Relaxed structures from a DFT study of Ta(NMe2)5 adsorbed on hydroxylated rutile SnO2(110), with 4.7 terminal OH and 4.7 bridging OH per nm²

They can include metastable forms and reference structures, such as a clean host or a free molecule. Learned potentials proposed many of the starting structures, and made any amorphous part.

A slab (C10H54N5O108Sn48Ta), relaxed in r2SCAN+rVV10 with the first 90 atoms held:
226
Lattice="11.7086 0 0 4.0184 10.9974 0 0 0 39" pbc="T T F"
H 0.828 0.143 5.003
H 3.453 1.976 5.006
H 6.062 3.806 5
H 8.692 5.643 5.003
H 11.317 7.475 5.007
H 13.927 9.304 5.001
O 2.922 1.295 5.444
O 5.537 3.125 5.444
O 8.164 4.962 5.444
O 10.786 6.794 5.445
O 13.402 8.622 5.445
O 4.319 10.459 5.444
H 6.565 1.755 5.693
H 9.187 3.588 5.692
H 11.807 5.422 5.694
H 2.718 7.256 5.695
H 5.341 9.089 5.694
H 7.963 10.921 5.693
O 7.095 1.01 6.107
O 9.716 2.843 6.107
O 12.337 4.676 6.109
O 3.249 6.51 6.108
O 5.871 8.343 6.108
O 8.492 10.176 6.108
O 9.669 0.12 7.24
O 12.29 1.953 7.241
O 3.202 3.786 7.242
O 5.824 5.619 7.24
O 8.445 7.452 7.241
O 11.066 9.284 7.242
Sn 2.659 1.777 7.392
Sn 5.279 3.61 7.392
Sn 7.901 5.443 7.391
Sn 10.522 7.275 7.392
Sn 13.143 9.109 7.392
Sn 4.056 10.942 7.392
Sn 8.5 1.793 7.465
Sn 11.122 3.626 7.466
Sn 2.034 5.459 7.466
Sn 4.655 7.292 7.465
Sn 7.277 9.125 7.465
Sn 9.898 10.958 7.466
O 4.719 1.633 7.638
O 7.339 3.466 7.635
O 9.961 5.299 7.638
O 12.582 7.132 7.638
O 3.494 8.965 7.635
O 6.116 10.798 7.637
O 7.262 0.776 8.745
O 9.883 2.609 8.745
O 12.504 4.442 8.746
O 3.417 6.274 8.745
O 6.038 8.107 8.745
O 8.659 9.94 8.746
O 11.658 0.071 9.449
O 2.571 1.904 9.449
O 5.192 3.738 9.449
O 7.813 5.571 9.449
O 10.434 7.403 9.45
O 13.056 9.236 9.45
Sn 1.314 0.911 10.747
O 5.114 1.058 10.712
Sn 3.936 2.744 10.747
O 7.735 2.891 10.712
Sn 6.556 4.577 10.747
O 10.356 4.724 10.713
Sn 9.178 6.41 10.747
O 12.977 6.557 10.713
Sn 11.799 8.243 10.747
O 3.89 8.39 10.713
Sn 14.42 10.076 10.748
O 6.511 10.223 10.714
Sn 7.173 0.904 10.802
Sn 9.794 2.737 10.802
Sn 12.415 4.57 10.802
Sn 3.328 6.403 10.802
Sn 5.949 8.236 10.802
Sn 8.57 10.069 10.803
O 9.226 0.759 10.857
O 11.847 2.592 10.857
O 2.76 4.425 10.857
O 5.381 6.258 10.858
O 8.002 8.091 10.858
O 10.623 9.924 10.857
O 2.657 1.782 12.054
O 5.278 3.615 12.054
O 7.899 5.448 12.054
O 10.52 7.28 12.055
O 13.141 9.114 12.055
O 4.054 10.947 12.054
O 7.123 0.976 12.852
O 9.744 2.808 12.851
O 12.366 4.642 12.851
O 3.277 6.475 12.851
O 5.899 8.308 12.85
O 8.521 10.141 12.852
O 3.176 3.831 14.05
Sn 11.695 0.02 14.096
O 9.641 0.164 14.051
Sn 2.609 1.853 14.098
O 12.264 1.998 14.051
Sn 5.229 3.685 14.1
Sn 7.85 5.518 14.098
O 5.796 5.662 14.051
Sn 10.471 7.351 14.099
O 8.418 7.497 14.052
Sn 13.092 9.183 14.098
O 11.04 9.329 14.051
Sn 5.846 0.013 14.155
O 4.668 1.698 14.199
Sn 8.465 1.845 14.157
O 7.287 3.531 14.197
Sn 11.088 3.679 14.153
O 9.909 5.365 14.197
Sn 13.709 5.511 14.156
O 12.53 7.197 14.199
Sn 4.621 7.344 14.153
O 3.442 9.03 14.198
Sn 7.243 9.179 14.156
O 6.064 10.864 14.196
O 7.208 0.85 15.463
O 9.832 2.684 15.455
O 12.454 4.515 15.458
O 3.365 6.349 15.458
O 5.987 8.179 15.453
O 8.61 10.02 15.46
O 11.605 0.148 16.154
O 2.526 1.979 16.16
O 5.14 3.808 16.164
O 7.763 5.643 16.159
O 10.383 7.48 16.161
O 13.002 9.31 16.161
O 5.069 1.12 17.312
O 7.683 2.952 17.273
O 10.307 4.788 17.273
O 12.928 6.618 17.279
O 3.841 8.45 17.278
O 6.458 10.283 17.259
Sn 1.281 0.961 17.427
Sn 3.902 2.793 17.444
Sn 6.525 4.628 17.435
Sn 9.144 6.46 17.437
Sn 11.766 8.291 17.437
Sn 14.39 10.124 17.43
Sn 7.131 0.973 17.519
Sn 9.744 2.811 17.505
Sn 12.367 4.64 17.513
Sn 3.28 6.473 17.512
Sn 5.902 8.306 17.504
Sn 8.52 10.138 17.512
O 9.208 0.8 17.669
O 11.819 2.632 17.675
O 2.735 4.466 17.678
O 5.355 6.3 17.673
O 7.976 8.13 17.664
O 10.598 9.965 17.692
O 2.679 1.739 18.8
O 5.311 3.583 18.806
O 7.927 5.413 18.801
O 10.551 7.241 18.802
O 13.182 9.069 18.799
O 4.095 10.896 18.788
H 3.2 0.977 19.197
H 5.842 2.843 19.218
H 8.461 4.662 19.203
H 11.081 6.493 19.21
H 13.715 8.317 19.201
H 4.627 10.151 19.198
O 6.928 1.469 19.479
O 9.467 3.304 19.455
O 12.102 5.114 19.469
O 3.013 6.951 19.468
O 5.656 8.79 19.463
O 8.188 10.577 19.466
H 7.59 9.904 19.828
H 8.912 2.632 19.881
H 11.555 4.435 19.89
H 2.467 6.272 19.891
H 5.13 8.107 19.903
H 6.44 0.788 19.964
H 10.476 1.291 20.56
H 11.43 9.281 20.597
H 9.22 0.051 20.701
H 4.404 1.76 20.91
H 9.948 10.106 21.109
C 9.964 0.619 21.257
H 5.558 2.968 21.513
C 10.788 9.509 21.458
H 14.751 10.919 21.629
H 8.733 3.789 21.747
C 4.866 2.183 21.814
H 7.185 4.652 21.766
H 10.394 8.547 21.819
H 13.241 8.991 22.105
H 10.831 2.884 22.222
H 8.043 10.736 22.161
N 9.361 1.365 22.346
H 4.05 2.641 22.392
C 7.962 4.192 22.398
N 11.536 10.192 22.492
N 5.539 1.158 22.579
C 12.618 9.328 22.945
C 4.581 0.158 23.012
C 10.367 2.213 22.96
H 8.399 5.008 22.993
Ta 7.506 1.119 23.145
N 7.41 3.162 23.25
H 11.177 1.603 23.39
H 12.213 8.427 23.428
H 9.094 10.335 23.531
H 5.632 4.274 23.575
H 3.841 0.604 23.692
H 13.262 9.841 23.662
H 9.94 2.825 23.754
C 6.416 3.748 24.136
H 5.937 2.983 24.75
H 6.883 4.484 24.806
H 10.788 9.837 25.018
N 7.643 0.75 25.092
H 8.559 2.579 25.579
C 11.205 10.533 25.744
C 8.246 1.654 26.058
H 12.033 10.033 26.265
H 9.121 1.191 26.533
H 10.434 10.759 26.493
H 7.532 1.904 26.855

A slab (C10H54N5O108Sn48Ta), relaxed in r2SCAN+rVV10 with the first 90 atoms held:
226
Lattice="11.7086 0 0 4.0184 10.9974 0 0 0 39" pbc="T T F"
H 0.828 0.143 5.003
H 3.453 1.976 5.006
H 6.062 3.806 5
H 8.692 5.643 5.003
H 11.317 7.475 5.007
H 13.927 9.304 5.001
O 2.922 1.295 5.444
O 5.537 3.125 5.444
O 8.164 4.962 5.444
O 10.786 6.794 5.445
O 13.402 8.622 5.445
O 4.319 10.459 5.444
H 6.565 1.755 5.693
H 9.187 3.588 5.692
H 11.807 5.422 5.694
H 2.718 7.256 5.695
H 5.341 9.089 5.694
H 7.963 10.921 5.693
O 7.095 1.01 6.107
O 9.716 2.843 6.107
O 12.337 4.676 6.109
O 3.249 6.51 6.108
O 5.871 8.343 6.108
O 8.492 10.176 6.108
O 9.669 0.12 7.24
O 12.29 1.953 7.241
O 3.202 3.786 7.242
O 5.824 5.619 7.24
O 8.445 7.452 7.241
O 11.066 9.284 7.242
Sn 2.659 1.777 7.392
Sn 5.279 3.61 7.392
Sn 7.901 5.443 7.391
Sn 10.522 7.275 7.392
Sn 13.143 9.109 7.392
Sn 4.056 10.942 7.392
Sn 8.5 1.793 7.465
Sn 11.122 3.626 7.466
Sn 2.034 5.459 7.466
Sn 4.655 7.292 7.465
Sn 7.277 9.125 7.465
Sn 9.898 10.958 7.466
O 4.719 1.633 7.638
O 7.339 3.466 7.635
O 9.961 5.299 7.638
O 12.582 7.132 7.638
O 3.494 8.965 7.635
O 6.116 10.798 7.637
O 7.262 0.776 8.745
O 9.883 2.609 8.745
O 12.504 4.442 8.746
O 3.417 6.274 8.745
O 6.038 8.107 8.745
O 8.659 9.94 8.746
O 11.658 0.071 9.449
O 2.571 1.904 9.449
O 5.192 3.738 9.449
O 7.813 5.571 9.449
O 10.434 7.403 9.45
O 13.056 9.236 9.45
Sn 1.314 0.911 10.747
O 5.114 1.058 10.712
Sn 3.936 2.744 10.747
O 7.735 2.891 10.712
Sn 6.556 4.577 10.747
O 10.356 4.724 10.713
Sn 9.178 6.41 10.747
O 12.977 6.557 10.713
Sn 11.799 8.243 10.747
O 3.89 8.39 10.713
Sn 14.42 10.076 10.748
O 6.511 10.223 10.714
Sn 7.173 0.904 10.802
Sn 9.794 2.737 10.802
Sn 12.415 4.57 10.802
Sn 3.328 6.403 10.802
Sn 5.949 8.236 10.802
Sn 8.57 10.069 10.803
O 9.226 0.759 10.857
O 11.847 2.592 10.857
O 2.76 4.425 10.857
O 5.381 6.258 10.858
O 8.002 8.091 10.858
O 10.623 9.924 10.857
O 2.657 1.782 12.054
O 5.278 3.615 12.054
O 7.899 5.448 12.054
O 10.52 7.28 12.055
O 13.141 9.114 12.055
O 4.054 10.947 12.054
O 7.123 0.977 12.852
O 9.743 2.808 12.851
O 12.365 4.643 12.851
O 3.276 6.476 12.851
O 5.899 8.309 12.85
O 8.521 10.142 12.852
O 3.176 3.832 14.049
Sn 11.694 0.02 14.096
O 9.64 0.165 14.05
Sn 2.608 1.853 14.098
O 12.263 1.999 14.051
Sn 5.228 3.685 14.1
Sn 7.849 5.519 14.098
O 5.796 5.663 14.051
Sn 10.471 7.352 14.099
O 8.418 7.498 14.052
Sn 13.092 9.184 14.099
O 11.039 9.33 14.051
Sn 5.846 0.014 14.156
O 4.667 1.699 14.199
Sn 8.464 1.846 14.157
O 7.287 3.532 14.198
Sn 11.087 3.68 14.153
O 9.909 5.365 14.197
Sn 13.708 5.512 14.156
O 12.53 7.198 14.199
Sn 4.62 7.344 14.153
O 3.442 9.031 14.198
Sn 7.242 9.179 14.155
O 6.063 10.864 14.196
O 7.208 0.851 15.463
O 9.831 2.685 15.455
O 12.453 4.516 15.458
O 3.365 6.35 15.458
O 5.986 8.181 15.453
O 8.609 10.02 15.459
O 11.603 0.149 16.155
O 2.525 1.981 16.159
O 5.139 3.81 16.163
O 7.762 5.645 16.158
O 10.382 7.483 16.161
O 13.001 9.312 16.162
O 5.067 1.122 17.308
O 7.682 2.954 17.275
O 10.306 4.79 17.27
O 12.926 6.62 17.279
O 3.84 8.452 17.278
O 6.457 10.285 17.259
Sn 1.279 0.962 17.426
Sn 3.901 2.796 17.442
Sn 6.524 4.63 17.434
Sn 9.143 6.462 17.436
Sn 11.764 8.293 17.438
Sn 14.388 10.126 17.432
Sn 7.128 0.976 17.52
Sn 9.742 2.813 17.505
Sn 12.365 4.642 17.512
Sn 3.279 6.475 17.512
Sn 5.9 8.308 17.504
Sn 8.518 10.14 17.511
O 9.205 0.802 17.672
O 11.817 2.634 17.674
O 2.733 4.467 17.677
O 5.354 6.302 17.672
O 7.975 8.132 17.663
O 10.597 9.967 17.691
O 2.678 1.74 18.798
O 5.31 3.586 18.803
O 7.926 5.416 18.799
O 10.549 7.243 18.803
O 13.18 9.071 18.801
O 4.094 10.898 18.789
H 3.199 0.979 19.195
H 5.841 2.844 19.214
H 8.46 4.664 19.201
H 11.08 6.495 19.209
H 13.713 8.319 19.203
H 4.626 10.152 19.198
O 6.912 1.47 19.48
O 9.475 3.315 19.453
O 12.097 5.115 19.468
O 3.013 6.952 19.468
O 5.655 8.791 19.463
O 8.191 10.58 19.465
H 7.596 9.906 19.831
H 8.94 2.64 19.901
H 11.543 4.438 19.883
H 2.467 6.273 19.892
H 5.129 8.108 19.903
H 6.408 0.793 19.955
H 10.468 1.294 20.537
H 9.196 0.075 20.709
H 11.446 9.31 20.65
H 4.347 1.775 20.892
H 9.948 10.126 21.127
C 9.934 0.661 21.254
H 5.479 3.01 21.482
C 10.792 9.549 21.499
H 8.638 3.882 21.656
H 7.073 4.715 21.674
H 14.706 10.974 21.675
C 4.804 2.215 21.791
H 10.407 8.591 21.88
H 10.768 2.993 22.103
H 13.233 9.06 22.198
H 8.024 10.759 22.162
N 9.313 1.466 22.293
C 7.866 4.282 22.307
H 3.98 2.662 22.367
N 11.52 10.267 22.525
N 5.498 1.208 22.562
C 10.312 2.349 22.87
H 8.293 5.117 22.882
C 4.558 0.198 23.008
C 12.601 9.424 23.019
Ta 7.468 1.213 23.117
N 7.342 3.258 23.183
H 11.127 1.767 23.325
H 5.552 4.348 23.511
H 12.195 8.54 23.532
H 9.084 10.388 23.534
H 9.879 2.99 23.638
H 3.812 0.639 23.686
H 13.236 9.966 23.723
C 6.35 3.843 24.071
H 5.89 3.083 24.704
H 6.814 4.599 24.721
N 7.625 0.901 25.072
H 10.751 9.995 25.066
H 8.558 2.738 25.492
C 11.179 10.71 25.766
C 8.244 1.83 26.002
H 12.007 10.22 26.298
H 9.121 1.376 26.482
H 10.416 10.969 26.513
H 7.541 2.109 26.799

A slab (C10H54N5O108Sn48Ta), relaxed in r2SCAN+rVV10 with the first 90 atoms held:
226
Lattice="11.7086 0 0 4.0184 10.9974 0 0 0 39" pbc="T T F"
H 0.828 0.143 5.003
H 3.453 1.976 5.006
H 6.062 3.806 5
H 8.692 5.643 5.003
H 11.317 7.475 5.007
H 13.927 9.304 5.001
O 2.922 1.295 5.444
O 5.537 3.125 5.444
O 8.164 4.962 5.444
O 10.786 6.794 5.445
O 13.402 8.622 5.445
O 4.319 10.459 5.444
H 6.565 1.755 5.693
H 9.187 3.588 5.692
H 11.807 5.422 5.694
H 2.718 7.256 5.695
H 5.341 9.089 5.694
H 7.963 10.921 5.693
O 7.095 1.01 6.107
O 9.716 2.843 6.107
O 12.337 4.676 6.109
O 3.249 6.51 6.108
O 5.871 8.343 6.108
O 8.492 10.176 6.108
O 9.669 0.12 7.24
O 12.29 1.953 7.241
O 3.202 3.786 7.242
O 5.824 5.619 7.24
O 8.445 7.452 7.241
O 11.066 9.284 7.242
Sn 2.659 1.777 7.392
Sn 5.279 3.61 7.392
Sn 7.901 5.443 7.391
Sn 10.522 7.275 7.392
Sn 13.143 9.109 7.392
Sn 4.056 10.942 7.392
Sn 8.5 1.793 7.465
Sn 11.122 3.626 7.466
Sn 2.034 5.459 7.466
Sn 4.655 7.292 7.465
Sn 7.277 9.125 7.465
Sn 9.898 10.958 7.466
O 4.719 1.633 7.638
O 7.339 3.466 7.635
O 9.961 5.299 7.638
O 12.582 7.132 7.638
O 3.494 8.965 7.635
O 6.116 10.798 7.637
O 7.262 0.776 8.745
O 9.883 2.609 8.745
O 12.504 4.442 8.746
O 3.417 6.274 8.745
O 6.038 8.107 8.745
O 8.659 9.94 8.746
O 11.658 0.071 9.449
O 2.571 1.904 9.449
O 5.192 3.738 9.449
O 7.813 5.571 9.449
O 10.434 7.403 9.45
O 13.056 9.236 9.45
Sn 1.314 0.911 10.747
O 5.114 1.058 10.712
Sn 3.936 2.744 10.747
O 7.735 2.891 10.712
Sn 6.556 4.577 10.747
O 10.356 4.724 10.713
Sn 9.178 6.41 10.747
O 12.977 6.557 10.713
Sn 11.799 8.243 10.747
O 3.89 8.39 10.713
Sn 14.42 10.076 10.748
O 6.511 10.223 10.714
Sn 7.173 0.904 10.802
Sn 9.794 2.737 10.802
Sn 12.415 4.57 10.802
Sn 3.328 6.403 10.802
Sn 5.949 8.236 10.802
Sn 8.57 10.069 10.803
O 9.226 0.759 10.857
O 11.847 2.592 10.857
O 2.76 4.425 10.857
O 5.381 6.258 10.858
O 8.002 8.091 10.858
O 10.623 9.924 10.857
O 2.657 1.782 12.054
O 5.278 3.615 12.054
O 7.899 5.448 12.054
O 10.52 7.28 12.055
O 13.141 9.114 12.055
O 4.054 10.947 12.054
O 12.366 4.642 12.85
O 5.899 8.308 12.85
O 7.122 0.976 12.851
O 9.743 2.808 12.85
O 3.277 6.475 12.851
O 8.521 10.141 12.852
O 9.64 0.164 14.05
O 3.177 3.831 14.05
Sn 11.694 0.019 14.097
Sn 2.609 1.852 14.098
O 12.264 1.998 14.051
Sn 5.229 3.684 14.101
Sn 7.849 5.518 14.099
O 5.796 5.662 14.051
Sn 10.471 7.351 14.099
O 8.418 7.496 14.053
Sn 13.092 9.183 14.1
O 11.039 9.329 14.05
Sn 5.846 0.013 14.156
O 4.668 1.698 14.198
Sn 8.464 1.844 14.155
O 7.287 3.531 14.197
Sn 11.088 3.679 14.152
O 9.909 5.364 14.197
Sn 13.709 5.511 14.156
O 12.53 7.197 14.198
Sn 4.62 7.344 14.153
O 3.442 9.03 14.198
Sn 7.242 9.178 14.154
O 6.063 10.863 14.196
O 7.208 0.851 15.464
O 9.831 2.683 15.452
O 12.453 4.516 15.456
O 3.365 6.35 15.459
O 5.986 8.179 15.453
O 8.61 10.017 15.457
O 11.602 0.148 16.156
O 2.526 1.979 16.158
O 5.141 3.808 16.165
O 7.761 5.64 16.16
O 10.384 7.482 16.161
O 13.002 9.311 16.162
O 5.065 1.119 17.301
O 7.683 2.952 17.28
O 10.306 4.787 17.271
O 12.927 6.619 17.278
O 3.842 8.451 17.28
O 6.457 10.283 17.257
Sn 1.281 0.96 17.427
Sn 3.901 2.794 17.444
Sn 6.523 4.626 17.439
Sn 9.145 6.459 17.434
Sn 11.766 8.292 17.439
Sn 14.389 10.125 17.435
Sn 7.125 0.977 17.523
Sn 9.747 2.808 17.498
Sn 12.366 4.641 17.511
Sn 3.279 6.473 17.513
Sn 5.901 8.306 17.505
Sn 8.519 10.136 17.507
O 9.201 0.799 17.677
O 11.822 2.633 17.665
O 2.734 4.466 17.674
O 5.356 6.3 17.675
O 7.976 8.129 17.661
O 10.597 9.966 17.692
O 2.679 1.74 18.797
O 5.306 3.582 18.808
O 7.93 5.411 18.801
O 10.549 7.241 18.802
O 13.183 9.068 18.802
O 4.09 10.905 18.794
H 3.202 0.98 19.194
H 5.837 2.84 19.224
H 8.461 4.662 19.203
H 11.079 6.493 19.21
H 13.717 8.314 19.203
H 4.622 10.16 19.204
O 9.491 3.283 19.449
O 6.879 1.467 19.485
O 12.102 5.114 19.467
O 3.01 6.951 19.469
O 5.661 8.794 19.463
O 8.194 10.577 19.459
H 7.595 9.907 19.826
H 6.348 0.791 19.93
H 8.961 2.591 19.873
H 11.562 4.432 19.89
H 2.463 6.272 19.891
H 5.143 8.109 19.91
H 11.569 9.383 20.572
H 10.429 1.299 20.688
H 13.28 10.981 20.902
H 10.02 10.136 21.005
H 4.06 1.483 21.136
H 8.139 3.714 21.32
C 9.928 0.666 21.429
H 6.551 4.492 21.434
C 10.862 9.566 21.395
H 5.027 2.84 21.74
H 10.479 8.58 21.699
H 10.72 0.073 21.912
C 4.477 1.95 22.038
H 10.376 3.19 22.009
C 7.426 4.153 22.012
H 8.129 10.369 22.184
H 13.225 9.023 22.322
N 9.203 1.467 22.404
H 7.884 5.056 22.445
N 11.501 10.24 22.497
H 3.622 2.257 22.658
N 5.332 1.018 22.752
C 10.059 2.557 22.85
N 7.064 3.207 23.039
Ta 7.325 1.19 23.147
C 12.515 9.385 23.081
C 8.579 10.826 23.077
H 10.974 2.159 23.313
H 5.306 4.28 23.549
H 12.054 8.496 23.537
H 9.548 3.183 23.581
H 9.199 10.077 23.569
H 3.732 0.093 23.751
H 13.084 9.909 23.85
C 6.199 3.843 24.018
H 6.73 4.66 24.528
H 5.864 3.131 24.773
N 7.525 0.926 25.098
H 9.61 1.191 25.113
H 5.477 0.632 25.467
C 8.788 1.013 25.804
C 6.425 0.658 26.003
H 8.995 0.08 26.348
H 8.773 1.828 26.542
H 10.579 10.691 26.512
H 6.359 1.434 26.779

A slab (C10H54N5O108Sn48Ta), relaxed in r2SCAN+rVV10 with the first 90 atoms held:
226
Lattice="11.7086 0 0 4.0184 10.9974 0 0 0 39" pbc="T T F"
H 0.828 0.143 5.003
H 3.453 1.976 5.006
H 6.062 3.806 5
H 8.692 5.643 5.003
H 11.317 7.475 5.007
H 13.927 9.304 5.001
O 2.922 1.295 5.444
O 5.537 3.125 5.444
O 8.164 4.962 5.444
O 10.786 6.794 5.445
O 13.402 8.622 5.445
O 4.319 10.459 5.444
H 6.565 1.755 5.693
H 9.187 3.588 5.692
H 11.807 5.422 5.694
H 2.718 7.256 5.695
H 5.341 9.089 5.694
H 7.963 10.921 5.693
O 7.095 1.01 6.107
O 9.716 2.843 6.107
O 12.337 4.676 6.109
O 3.249 6.51 6.108
O 5.871 8.343 6.108
O 8.492 10.176 6.108
O 9.669 0.12 7.24
O 12.29 1.953 7.241
O 3.202 3.786 7.242
O 5.824 5.619 7.24
O 8.445 7.452 7.241
O 11.066 9.284 7.242
Sn 2.659 1.777 7.392
Sn 5.279 3.61 7.392
Sn 7.901 5.443 7.391
Sn 10.522 7.275 7.392
Sn 13.143 9.109 7.392
Sn 4.056 10.942 7.392
Sn 8.5 1.793 7.465
Sn 11.122 3.626 7.466
Sn 2.034 5.459 7.466
Sn 4.655 7.292 7.465
Sn 7.277 9.125 7.465
Sn 9.898 10.958 7.466
O 4.719 1.633 7.638
O 7.339 3.466 7.635
O 9.961 5.299 7.638
O 12.582 7.132 7.638
O 3.494 8.965 7.635
O 6.116 10.798 7.637
O 7.262 0.776 8.745
O 9.883 2.609 8.745
O 12.504 4.442 8.746
O 3.417 6.274 8.745
O 6.038 8.107 8.745
O 8.659 9.94 8.746
O 11.658 0.071 9.449
O 2.571 1.904 9.449
O 5.192 3.738 9.449
O 7.813 5.571 9.449
O 10.434 7.403 9.45
O 13.056 9.236 9.45
Sn 1.314 0.911 10.747
O 5.114 1.058 10.712
Sn 3.936 2.744 10.747
O 7.735 2.891 10.712
Sn 6.556 4.577 10.747
O 10.356 4.724 10.713
Sn 9.178 6.41 10.747
O 12.977 6.557 10.713
Sn 11.799 8.243 10.747
O 3.89 8.39 10.713
Sn 14.42 10.076 10.748
O 6.511 10.223 10.714
Sn 7.173 0.904 10.802
Sn 9.794 2.737 10.802
Sn 12.415 4.57 10.802
Sn 3.328 6.403 10.802
Sn 5.949 8.236 10.802
Sn 8.57 10.069 10.803
O 9.226 0.759 10.857
O 11.847 2.592 10.857
O 2.76 4.425 10.857
O 5.381 6.258 10.858
O 8.002 8.091 10.858
O 10.623 9.924 10.857
O 2.657 1.782 12.054
O 5.278 3.615 12.054
O 7.899 5.448 12.054
O 10.52 7.28 12.055
O 13.141 9.114 12.055
O 4.054 10.947 12.054
O 12.366 4.643 12.85
O 5.899 8.308 12.85
O 7.122 0.976 12.851
O 9.743 2.808 12.85
O 3.277 6.475 12.851
O 8.521 10.141 12.852
O 9.64 0.165 14.05
Sn 11.694 0.02 14.097
Sn 2.609 1.853 14.098
O 12.264 1.998 14.051
Sn 5.229 3.685 14.101
O 3.177 3.831 14.05
Sn 7.849 5.518 14.099
O 5.796 5.662 14.051
Sn 10.471 7.351 14.099
O 8.418 7.497 14.052
Sn 13.092 9.184 14.1
O 11.039 9.33 14.051
Sn 5.846 0.014 14.156
O 4.668 1.699 14.198
Sn 8.464 1.845 14.155
O 7.287 3.531 14.197
Sn 11.088 3.68 14.152
O 9.909 5.365 14.197
Sn 13.709 5.512 14.156
O 12.53 7.197 14.198
Sn 4.62 7.344 14.153
O 3.442 9.031 14.198
Sn 7.242 9.178 14.154
O 6.063 10.864 14.196
O 7.208 0.852 15.464
O 9.831 2.683 15.452
O 12.453 4.517 15.456
O 3.365 6.351 15.459
O 5.986 8.18 15.454
O 8.61 10.018 15.457
O 11.602 0.149 16.157
O 2.526 1.979 16.158
O 5.141 3.809 16.165
O 7.761 5.641 16.16
O 10.383 7.482 16.16
O 13.002 9.312 16.162
O 5.064 1.12 17.299
O 7.684 2.953 17.283
O 10.306 4.789 17.268
O 12.927 6.62 17.278
O 3.842 8.452 17.281
O 6.456 10.284 17.258
Sn 1.281 0.961 17.428
Sn 3.901 2.795 17.443
Sn 6.523 4.628 17.44
Sn 9.145 6.46 17.433
Sn 11.765 8.293 17.439
Sn 14.388 10.126 17.436
Sn 7.125 0.978 17.523
Sn 9.748 2.809 17.497
Sn 12.366 4.643 17.51
Sn 3.279 6.474 17.513
Sn 5.901 8.307 17.506
Sn 8.518 10.138 17.507
O 9.2 0.801 17.679
O 11.823 2.634 17.663
O 2.734 4.467 17.673
O 5.355 6.301 17.676
O 7.976 8.13 17.661
O 10.597 9.967 17.69
O 2.679 1.742 18.798
O 5.305 3.583 18.808
O 7.93 5.413 18.801
O 10.549 7.242 18.801
O 13.184 9.069 18.801
O 4.089 10.907 18.796
H 3.203 0.984 19.195
H 5.835 2.841 19.224
H 8.462 4.666 19.204
H 11.079 6.493 19.209
H 13.717 8.315 19.203
H 4.621 10.162 19.206
O 9.501 3.289 19.447
O 6.87 1.463 19.485
O 12.101 5.114 19.466
O 3.01 6.951 19.469
O 5.662 8.795 19.464
O 8.195 10.58 19.459
H 7.598 9.909 19.828
H 6.33 0.787 19.92
H 8.992 2.59 19.884
H 11.557 4.433 19.887
H 2.462 6.273 19.89
H 5.144 8.111 19.911
H 11.58 9.424 20.545
H 10.476 1.366 20.734
H 9.321 0.035 20.92
H 10.024 10.146 21.006
H 3.983 1.388 21.196
H 8.03 3.696 21.233
H 6.445 4.473 21.367
C 10.882 9.59 21.379
C 9.961 0.729 21.463
H 4.936 2.779 21.741
H 10.523 8.596 21.686
C 7.332 4.147 21.932
H 10.747 0.151 21.972
H 10.315 3.283 22.017
C 4.416 1.884 22.074
H 7.797 5.059 22.338
H 13.259 9.069 22.287
H 8.156 10.292 22.252
N 9.194 1.524 22.411
N 11.526 10.273 22.474
H 3.572 2.185 22.714
N 5.313 0.987 22.779
C 10.008 2.645 22.859
N 6.994 3.217 22.982
Ta 7.311 1.213 23.133
C 12.553 9.429 23.052
C 8.605 10.775 23.132
H 10.929 2.281 23.338
H 5.232 4.282 23.492
H 12.104 8.539 23.518
H 9.466 3.259 23.578
H 9.258 10.052 23.622
H 3.761 0.021 23.816
H 13.125 9.963 23.812
C 6.135 3.861 23.958
H 6.662 4.691 24.451
H 5.813 3.159 24.729
N 7.524 0.97 25.085
H 9.617 1.166 25.073
H 5.473 0.746 25.487
C 8.798 1.017 25.776
C 6.428 0.747 26.009
H 8.98 0.079 26.32
H 8.819 1.833 26.51
H 10.56 10.781 26.525
H 6.4 1.532 26.778
